Relaxed structures: amorphous Zr53Si25Nb14B8

A learned potential made each cell by melting and quenching, and DFT then relaxed it at 0 K.

A cell of the glass, with its volume free (8 B, 14 Nb, 25 Si and 53 Zr atoms), relaxed in r2SCAN:
100
Lattice="12.3381 0 0 0 12.3381 0 0 0 12.3381" pbc="T T T"
B 5.03 1.493 0.419
Nb 3.021 2.809 0.368
Zr 7.418 6.596 0.369
Nb 4.87 8.489 0.382
Si 3.409 0.327 0.585
Zr 5.88 3.652 0.598
Zr 2.273 5.567 0.589
Zr 10.785 5.322 0.796
Zr 12.286 11.015 0.828
Zr 5.995 11.504 0.755
Si 11.296 1.164 0.985
Zr 9.176 11.342 1.189
Zr 8.559 1.946 1.255
Si 7.26 9.098 1.416
Zr 9.902 8.279 1.495
Zr 0.423 3.424 2.017
Si 0.319 6.749 2.161
Nb 1.58 0.819 2.293
Zr 2.565 8.456 2.305
Zr 4.9 6.41 2.371
Nb 8.261 4.907 2.548
Si 12.312 9.08 2.461
Si 3.312 11.103 2.603
Zr 4.884 0.993 2.8
Si 10.294 3.295 3.118
B 7.992 10.011 3.116
Si 6.488 3.046 3.278
Zr 3.403 3.53 3.28
Zr 5.496 9.619 3.465
Zr 11.145 0.666 3.728
Zr 7.782 0.159 3.826
Zr 7.989 7.553 3.781
Nb 1.825 5.7 3.915
Zr 10.28 10.056 3.864
Zr 10.791 5.844 4.065
Nb 0.966 10.936 4.074
Zr 5.98 5.335 4.756
Si 3.592 7.44 4.777
Zr 0.663 8.237 4.886
Zr 2.837 0.845 5.028
Zr 0.247 3.248 5.008
Zr 8.46 3.434 5.174
Si 5.543 11.908 5.163
Nb 3.461 10.038 5.349
Nb 5.398 2.267 5.647
Zr 7.746 9.805 5.831
Si 9.421 11.803 5.755
Si 10.336 8.101 5.856
B 10.633 4.263 6.15
Si 0.383 0.742 6.225
Zr 3.243 4.725 6.243
Nb 8.579 6.247 6.362
Nb 11.519 10.547 6.524
Zr 5.531 7.957 6.68
Zr 10.203 1.677 6.843
Zr 12.12 5.973 6.837
Nb 1.796 10.981 7.028
Zr 7.364 0.517 7.279
Zr 1.955 7.91 7.474
Zr 6.402 4.644 7.596
Zr 4.578 11.867 7.624
Zr 2.544 1.889 8.077
Zr 12.293 3.272 8.2
Si 7.956 8.116 8.218
Si 5.35 2.215 8.321
Zr 9.69 4.368 8.347
Si 4.139 6.367 8.257
Si 6.561 10.071 8.493
Zr 9.435 10.756 8.522
Si 2.02 5.134 8.59
Zr 10.639 8.089 8.76
Zr 12.042 0.297 8.865
B 9.214 0.767 8.994
Nb 3.751 9.437 8.972
B 10.244 2.063 9.237
B 0.531 7.834 9.528
Si 2.423 11.839 9.452
Nb 0.524 10.016 9.756
Zr 8.24 5.85 9.944
Zr 5.784 7.529 9.94
Zr 4.365 4.277 9.971
Zr 7.768 2.571 10.074
Zr 12.194 5.666 10.229
Si 1.715 3.537 10.429
Zr 7.464 12.098 10.402
Zr 4.584 0.806 10.544
Zr 2.685 7.333 10.498
Si 5.385 10.273 10.789
Nb 10.319 0.251 11.011
Zr 7.986 9.189 11.057
Zr 10.895 3.065 11.243
Si 10.583 9.921 11.195
Si 10.008 7.255 11.378
Zr 1.163 1.06 11.478
Zr 2.786 10.369 11.847
B 6.523 1.398 11.965
Si 4.8 6.007 11.982
B 0.667 3.959 12.093
Zr 0.244 8.119 12.067
Si 8.501 4.192 12.181

A cell of the glass, with its volume free (8 B, 14 Nb, 25 Si and 53 Zr atoms), relaxed in r2SCAN:
100
Lattice="12.3398 0 0 0 12.3398 0 0 0 12.3398" pbc="T T T"
Si 3.576 8.101 0.041
Zr 0.713 8.589 0.061
Zr 4.635 3.613 0.333
Si 10.435 0.062 0.409
B 10.416 3.737 0.438
Nb 2.758 10.667 0.38
Si 1.876 4.033 0.615
Si 10.568 10.019 0.598
Zr 7.505 0.217 0.712
Zr 7.795 3.813 1.173
Zr 5.59 6.47 1.252
Zr 2.363 1.39 1.511
Zr 10.308 5.872 1.611
Si 4.762 11.678 1.645
Zr 1.994 6.482 1.838
Zr 0.248 11.542 1.842
Zr 8.13 8.859 1.988
Zr 10.2 2.01 2.146
B 7.864 6.056 2.42
Si 1.737 9.31 2.428
Nb 4.398 8.972 2.475
Zr 5.138 1.687 2.847
Zr 0.211 3.713 2.79
Zr 11.388 8.669 2.832
Zr 9.756 11.316 2.947
Nb 3.384 4.022 2.962
Si 7.738 1.893 3.252
Si 4.189 6.416 3.518
Zr 6.754 11.276 3.512
Nb 6.1 4.444 3.612
Si 12.307 6.237 3.775
Si 9.27 7.131 3.778
Zr 2.943 11.3 3.818
Zr 0.309 0.917 4.293
Zr 8.871 4.354 4.275
Zr 6.531 7.414 4.338
Nb 2.713 1.981 4.658
Zr 2.424 8.021 4.672
Si 10.72 2.516 4.854
Si 5.115 9.773 4.942
B 4.699 2.91 4.965
Nb 1.805 4.832 5.059
Zr 11.74 10.832 5.329
Zr 9.028 0.487 5.41
Zr 9.061 9.345 5.497
Zr 4.937 0.25 5.705
Zr 11.602 7.863 5.825
Zr 4.296 5.369 6.029
Zr 6.894 2.558 6.142
Si 6.949 5.23 6.066
Si 9.052 6.531 6.121
Zr 11.513 4.665 6.206
B 9.703 2.746 6.668
Si 1.383 9.568 6.66
Si 1.183 2.569 6.783
Zr 1.997 12.203 6.836
Nb 11.433 1.008 7.044
Zr 6.916 10.86 6.977
Zr 3.977 9.273 7.2
Zr 4.006 2.394 7.463
Zr 1.465 7.069 7.488
Zr 6.668 7.533 7.495
Si 9.618 11.209 7.609
Nb 8.69 4.463 7.851
B 6.392 0.859 7.954
Nb 8.741 1.333 8.311
Zr 2.022 4.537 8.408
Zr 10.624 6.619 8.452
Si 3.906 6.797 8.477
Zr 11.741 9.673 8.537
Zr 5.692 4.811 8.774
Zr 4.436 11.981 8.865
Zr 11.383 3.38 8.951
Nb 8.484 9.166 9.118
Si 5.805 9.713 9.168
Si 11.354 0.821 9.639
Zr 1.709 1.428 9.555
Si 8.074 6.503 9.568
Si 0.532 7.521 9.943
Zr 2.825 9.251 9.94
Nb 7.219 11.86 9.95
Zr 6.527 2.387 10.065
Si 3.815 3.164 10.065
Nb 9.753 11.289 10.396
Zr 5.603 7.379 10.502
B 2.699 11.634 10.543
B 1.307 3.686 10.624
Nb 9.414 4.784 10.978
Zr 2.84 5.913 10.976
Zr 9.326 1.943 11.183
Zr 10.314 7.996 11.155
Zr 0.311 11.287 11.154
Si 6.688 4.938 11.323
Zr 12.206 5.378 11.51
Zr 4.331 0.796 11.596
B 2.492 2.615 11.583
Si 8.205 9.731 11.737
Zr 12.257 2.208 12.018
Zr 5.584 9.971 12.034
Nb 8.037 6.953 12.274

A cell of the glass, with its volume free (8 B, 14 Nb, 25 Si and 53 Zr atoms), relaxed in r2SCAN:
100
Lattice="12.3682 0 0 0 12.3682 0 0 0 12.3682" pbc="T T T"
Zr 3.477 11.684 0.106
Zr 11.87 1.686 0.209
Zr 3.17 5.386 0.156
Zr 8.42 9.899 0.282
Zr 8.376 6.741 0.4
Si 5.784 10.303 0.736
Zr 7.974 1.195 0.874
B 1.031 3.529 1.047
Nb 5.634 7.605 1.051
Zr 6.372 4.229 1.187
Nb 0.657 11.605 1.213
Zr 11.048 4.632 1.457
Zr 12.247 8.466 1.58
B 8.773 3.375 1.736
Si 2.898 7.669 1.701
Zr 3.586 2.992 2.058
Zr 5.541 0.397 2.179
Zr 10.347 11.572 2.157
Si 10.268 2.03 2.378
Zr 1.341 5.469 2.428
Si 9.56 8.821 2.578
Si 8.554 5.123 2.733
Si 1.937 10.063 2.85
Nb 2.957 0.173 3.025
Zr 4.542 9.564 2.987
Nb 0.491 2.359 3.058
Zr 7.547 10.693 3.125
Zr 7.158 7.377 3.433
Zr 4.115 5.752 3.497
Zr 7.843 2.288 3.629
B 11.996 4.581 3.587
Zr 10.66 6.614 3.756
Si 0.595 11.967 3.818
Nb 11.87 9.608 3.879
Si 6.454 4.667 4.139
Zr 1.813 7.838 4.435
Si 2.541 3.438 4.451
Zr 10.219 3.728 4.691
Si 4.972 11.843 4.653
B 8.344 5.447 4.843
Zr 10.724 0.532 4.864
Zr 4.998 2.285 4.861
Si 4.537 7.829 5.149
Zr 9.45 9.532 5.405
Zr 7.564 0.153 5.52
Zr 0.707 5.258 5.521
Nb 2.083 0.76 5.576
Zr 3.115 10.132 5.724
Si 0.145 2.584 5.769
Zr 6.348 9.72 5.807
Si 11.792 7.784 5.996
Nb 6.588 6.527 6.176
Zr 0.126 10.522 6.457
Zr 7.362 3.718 6.568
Zr 9.727 6.069 6.847
Nb 9.994 2.158 6.976
Zr 2.666 3.289 7.168
Si 9.988 11.787 7.274
Si 8.078 8.326 7.392
Zr 5.002 12.013 7.366
Nb 0.256 0.838 7.657
Si 5.26 2.405 7.69
Zr 3.714 7.037 7.672
Si 2.331 11.631 7.866
Zr 12.056 3.98 8.123
Si 5.294 4.906 8.123
Zr 7.631 0.851 8.247
Nb 10.712 8.675 8.172
Nb 0.759 6.606 8.257
Nb 5.668 9.017 8.653
Zr 9.111 3.88 9.009
Nb 7.414 6.392 8.967
Zr 1.624 9.161 9.103
Si 11.442 10.99 9.079
Zr 8.455 10.188 9.294
Zr 10.773 1.377 9.548
Zr 3.809 1.288 9.698
Si 1.219 2.314 9.665
B 11.996 7.84 9.727
Si 3.904 10.905 9.695
Nb 2.956 4.461 9.761
B 2.887 6.79 9.98
Zr 6.374 3.295 10.152
Zr 10.299 6.313 10.308
Zr 1.177 12.001 10.448
Si 8.245 1.459 10.629
Zr 5.408 6.085 10.841
Zr 6.301 11.691 10.845
B 7.9 5.152 10.876
Si 6.79 8.515 10.982
Zr 0.142 4.251 11.227
Zr 11.29 9.425 11.257
Zr 3.935 8.708 11.379
Zr 1 7.118 11.46
Zr 10.009 12.005 11.543
B 4.418 3.564 11.59
Zr 9.392 3.545 11.817
Si 1.5 9.728 12.011
Si 5.249 1.692 12.124
Zr 2.399 2.12 12.115

A cell of the glass, with its volume free (8 B, 14 Nb, 25 Si and 53 Zr atoms), relaxed in r2SCAN:
100
Lattice="12.3758 0 0 0 12.3758 0 0 0 12.3758" pbc="T T T"
Zr 1.457 11.774 0.053
Nb 11.633 8.869 0.236
Nb 8.12 9.838 0.293
Zr 2.187 8.602 0.47
Zr 5.234 9.802 0.518
Si 7.002 0.014 0.618
Si 1.762 1.964 0.809
Zr 8.725 2.468 0.874
Zr 4.065 3.621 0.866
Zr 4.221 0.474 1.135
Zr 0.005 5.957 1.081
Zr 4.94 6.634 1.158
Zr 9.956 12.044 1.269
Si 6.69 4.279 1.508
Zr 11.712 2.738 1.994
Nb 9.393 5.122 2.017
Nb 7.447 7.183 2.139
Si 2.697 10.729 2.106
Zr 9.991 8.202 2.441
Nb 0.033 10.552 2.404
Si 3.94 8.705 2.619
Nb 6.328 1.722 2.741
Si 0.295 8.006 2.771
B 4.091 2.315 2.95
Zr 7.473 10.875 2.88
Zr 1.987 3.588 3.044
Zr 2.549 6.437 3.16
Si 11.648 0.465 3.434
Zr 1.931 0.531 3.504
Si 7.894 3.612 3.461
Si 10.142 10.876 3.682
Zr 4.712 11.158 3.797
Zr 5.099 4.563 3.912
Si 10.227 3.72 4.14
Zr 9.257 1.208 4.334
Zr 11.919 5.712 4.302
Zr 5.582 7.661 4.438
Zr 1.998 9.4 4.423
Si 8.212 8.657 4.452
Zr 8.431 5.978 4.868
Si 6.755 0.338 4.974
Nb 10.95 8.641 5.028
Nb 4.39 1.581 5.085
Zr 12.296 2.301 5.399
Si 6.352 10.001 5.399
Nb 7.011 2.932 5.729
Zr 11.967 11.375 5.663
Si 3.429 6.512 5.808
Si 3.105 11.58 5.777
Zr 8.794 11.009 6.014
B 4.922 3.556 6.068
Zr 2.594 3.91 6.15
Si 10.495 6.564 6.741
Zr 0.768 7.669 6.774
Zr 9.836 3.811 6.866
Si 0.079 4.845 6.909
Zr 4.047 8.982 6.863
Zr 7.479 8.368 7.106
Zr 5.73 5.529 7.259
Zr 5.575 11.784 7.313
B 0.54 0.577 7.404
Nb 1.54 10.732 7.564
Nb 2.78 0.939 7.683
Zr 8.105 1.267 7.674
Zr 10.362 9.223 7.898
B 7.581 3.72 7.965
Zr 5.299 2.565 8.23
Zr 10.744 0.055 8.381
Zr 0.197 2.689 8.54
Zr 2.329 5.878 8.478
Zr 8.549 6.027 8.721
Si 8.206 10.949 8.664
Si 2.728 3.314 8.881
Si 2.271 8.529 8.928
Si 5.648 9.598 8.901
B 4.615 0.497 9.268
B 6.778 4.2 9.391
Zr 11.373 5.494 9.421
Si 1.036 0.206 9.512
Zr 9.207 3.27 9.946
Zr 3.335 10.868 9.932
Zr 0.239 10.035 10.068
Si 10.734 8.016 10.197
Zr 7.71 8.571 10.21
Zr 4.447 4.692 10.4
Zr 4.49 7.739 10.537
Nb 6.063 11.668 10.507
Nb 0.927 7.113 10.692
Zr 8.623 0.5 10.769
Zr 3.201 1.603 10.802
Nb 9.909 10.415 10.843
Zr 1.125 3.975 11.329
Zr 11.482 1.167 11.397
Zr 6.257 2.274 11.354
Zr 7.081 5.428 11.531
Zr 9.491 6.775 12.119
Si 10.74 4.126 12.174
Si 2.665 5.968 12.328
B 6.811 7.802 12.343
B 11.622 11.115 12.263

A cell of the glass, with its volume free (8 B, 14 Nb, 25 Si and 53 Zr atoms), relaxed in r2SCAN:
100
Lattice="12.365 0 0 0 12.365 0 0 0 12.365" pbc="T T T"
Zr 10.609 9.42 0.148
Zr 9.707 4.08 0.234
Zr 3.106 7.014 0.237
Zr 7.892 7.574 0.346
Zr 4.707 12.213 0.665
Si 2.182 3.108 0.841
Si 10.536 6.741 0.894
Nb 4.712 2.693 1.021
Zr 4.991 9.284 1.439
Zr 7.791 10.68 1.369
Zr 0.004 11.692 1.49
Nb 12.162 2.473 1.717
Si 7.425 3.257 1.886
B 10.1 11.023 2.064
Zr 5.258 6.365 2.276
Nb 9.637 1.461 2.408
Zr 8.13 5.76 2.387
Zr 2.567 10.643 2.377
Zr 0.358 8.23 2.534
Zr 2.295 5.014 2.655
B 4.799 1.366 2.838
Si 3.031 7.752 2.912
Zr 7.047 0.767 3.042
Zr 11.335 5.178 2.971
Si 6.984 8.358 3.041
Zr 9.768 8.475 2.955
Zr 2.505 1.516 3.091
B 11.279 10.423 3.276
Zr 5.333 3.692 3.687
B 0.583 10.469 3.669
Nb 4.768 11.631 3.698
B 6.852 10.403 3.913
Si 10.891 2.729 4.148
Si 0.777 3.358 4.196
Nb 9.24 11.268 4.234
Zr 12.143 0.327 4.278
Zr 8.341 3.502 4.569
Si 4.024 6.148 4.632
Si 1.899 9.175 4.589
Si 9.274 6.013 4.682
Zr 4.795 8.882 4.933
Si 11.234 7.104 5.03
Zr 1.438 6.555 5.171
Nb 5.116 1.455 5.319
Zr 6.605 6.263 5.262
Zr 8.387 8.887 5.411
Zr 2.998 3.872 5.626
Zr 11.7 9.639 5.597
Zr 2.203 11.536 5.795
Zr 9.721 1.234 6.089
Zr 11.369 4.504 6.094
Zr 6.686 11.577 6.168
Nb 0.609 2.184 6.81
Nb 6.403 3.53 6.816
Si 12.092 12.035 6.991
Si 1.912 8.752 7.063
Si 8.988 3.453 7.35
Zr 9.099 6.129 7.344
Si 4.286 12.223 7.346
Zr 3.879 6.577 7.437
Zr 9.425 11.099 7.424
Nb 12.199 7.002 7.612
B 5.688 1.485 7.794
Zr 3.304 2.223 7.828
Zr 6.917 8.565 7.775
Si 6.455 5.864 8.09
Si 9.919 8.562 8.143
Nb 1.614 4.647 8.286
Zr 4.165 9.782 8.455
Zr 12.224 9.88 8.783
Zr 7.97 1.321 8.896
Si 6.996 11.054 8.875
Zr 1.879 12.134 9.017
Zr 11.049 0.851 9.186
Zr 11.002 4.048 9.167
Si 0.944 2.407 9.494
Zr 5.369 3.601 9.471
B 0.191 5.832 9.477
Zr 1.898 7.569 9.81
Zr 4.977 0.363 9.918
Zr 8.046 4.43 9.897
Nb 8.083 7.319 9.912
Nb 5.292 7.078 10.162
Nb 9.306 10.289 10.154
Si 3.34 5.336 10.272
Zr 10.826 7.043 10.395
B 9.51 2.475 10.671
Nb 3.234 2.739 10.826
Zr 6.49 9.541 11.024
Si 11.844 11.383 11.001
Si 3.929 9.267 11.145
Si 7.37 11.977 11.175
Si 11.466 2.511 11.434
Zr 0.796 4.737 11.533
Zr 1.369 0.945 11.895
Zr 7.232 2.126 11.854
Zr 1.522 9.882 11.856
Zr 9.85 0.401 12.152
Zr 6.056 4.984 12.163
Si 0.443 7.455 12.25

A cell of the glass, with its volume free (8 B, 14 Nb, 25 Si and 53 Zr atoms), relaxed in r2SCAN:
100
Lattice="12.3586 0 0 0 12.3586 0 0 0 12.3586" pbc="T T T"
Zr 0.687 0.327 0.066
Si 5.642 9.411 0.572
Si 1.983 5.691 0.824
Zr 9.565 6.585 0.85
Zr 6.37 6.857 0.911
Zr 7.321 11.35 0.978
Zr 7.605 3.881 1.054
Si 11.943 10.446 1.233
Zr 11.091 2.538 1.358
Nb 4.446 4.726 1.358
Nb 11.971 4.99 1.472
Nb 0.242 7.76 1.478
Zr 3.44 8.023 1.508
Nb 9.58 9.456 1.707
Si 2.665 0.626 1.765
Zr 5.151 1.757 1.943
Si 7.846 1.286 1.998
Zr 1.948 3.105 2.128
Zr 1.988 10.49 2.378
Si 4.804 10.668 2.6
Zr 10.149 12.168 2.59
Si 9.764 4.547 2.859
Zr 6.76 8.766 3.185
Nb 0.528 0.517 3.44
Si 4.862 6.615 3.368
Zr 7.423 5.693 3.583
Zr 2.01 5.674 3.664
Si 9.254 7.844 3.66
Si 1.479 8.227 3.654
Nb 11.434 6.539 3.781
Zr 11.592 9.634 3.88
Zr 7.894 2.831 4.082
Zr 3.686 0.429 4.223
Zr 11.77 3.234 4.171
Zr 6.821 11.834 4.223
Zr 4.694 3.974 4.253
Zr 3.903 8.918 4.708
Nb 9.18 10.49 4.963
B 11.401 11.734 5.178
Zr 9.618 1.023 5.427
Zr 9.54 4.986 5.699
Zr 1.512 11.221 5.665
Zr 2.111 2.976 5.851
Si 6.8 9.38 5.877
Si 12.286 1.188 6.021
Si 6.751 4.289 6.007
Si 0.064 5.106 6.009
Zr 5.948 6.803 6.132
Si 3.14 5.766 6.164
Zr 0.929 7.811 6.229
Zr 9.416 8.065 6.286
Zr 5.753 1.661 6.46
Si 11.564 9.96 6.526
B 2.749 9.437 6.661
Si 3.225 0.611 6.898
Si 8.354 2.783 6.963
Zr 4.706 10.65 7.209
Zr 7.683 11.477 7.301
Zr 11.162 3.118 7.669
B 3.308 2.404 7.925
Zr 4.609 4.3 7.861
Zr 10.806 12.097 7.903
Nb 11.023 6.334 8.098
Zr 3.49 7.699 8.119
Nb 1.501 10.41 8.279
Zr 1.507 5.117 8.449
Zr 8.097 5.072 8.415
Zr 7.524 8.474 8.647
Zr 1.307 1.385 8.8
Si 5.741 6.464 8.925
Si 0.796 7.873 8.9
Zr 8.415 1.243 9.231
Zr 10.809 9.233 9.153
Zr 4.357 0.808 9.4
B 3.183 3.1 9.602
B 8.674 10.918 9.609
Si 3.58 10.464 9.776
Si 0.097 11.64 9.993
B 2.242 7.238 10.137
Zr 6.211 10.9 10.131
Si 9.534 6.936 10.245
Nb 11.349 1.701 10.326
B 2.197 11.949 10.473
Si 7.793 3.346 10.788
Zr 10.255 4.353 10.82
Zr 3.602 5.457 10.815
Zr 4.844 8.226 10.783
Nb 7.195 5.883 10.986
B 8.093 11.882 11.026
Zr 0.045 6.552 11.086
Nb 5.227 3.354 11.151
Zr 0.984 3.66 11.317
Zr 1.32 9.489 11.281
Zr 10.316 11.255 11.515
Zr 8.159 8.98 11.557
Nb 6.389 1.172 11.768
Nb 3.041 1.861 11.755
Si 10.963 8.669 11.949
Zr 9.274 1.42 12.1
Zr 3.896 11.391 12.299
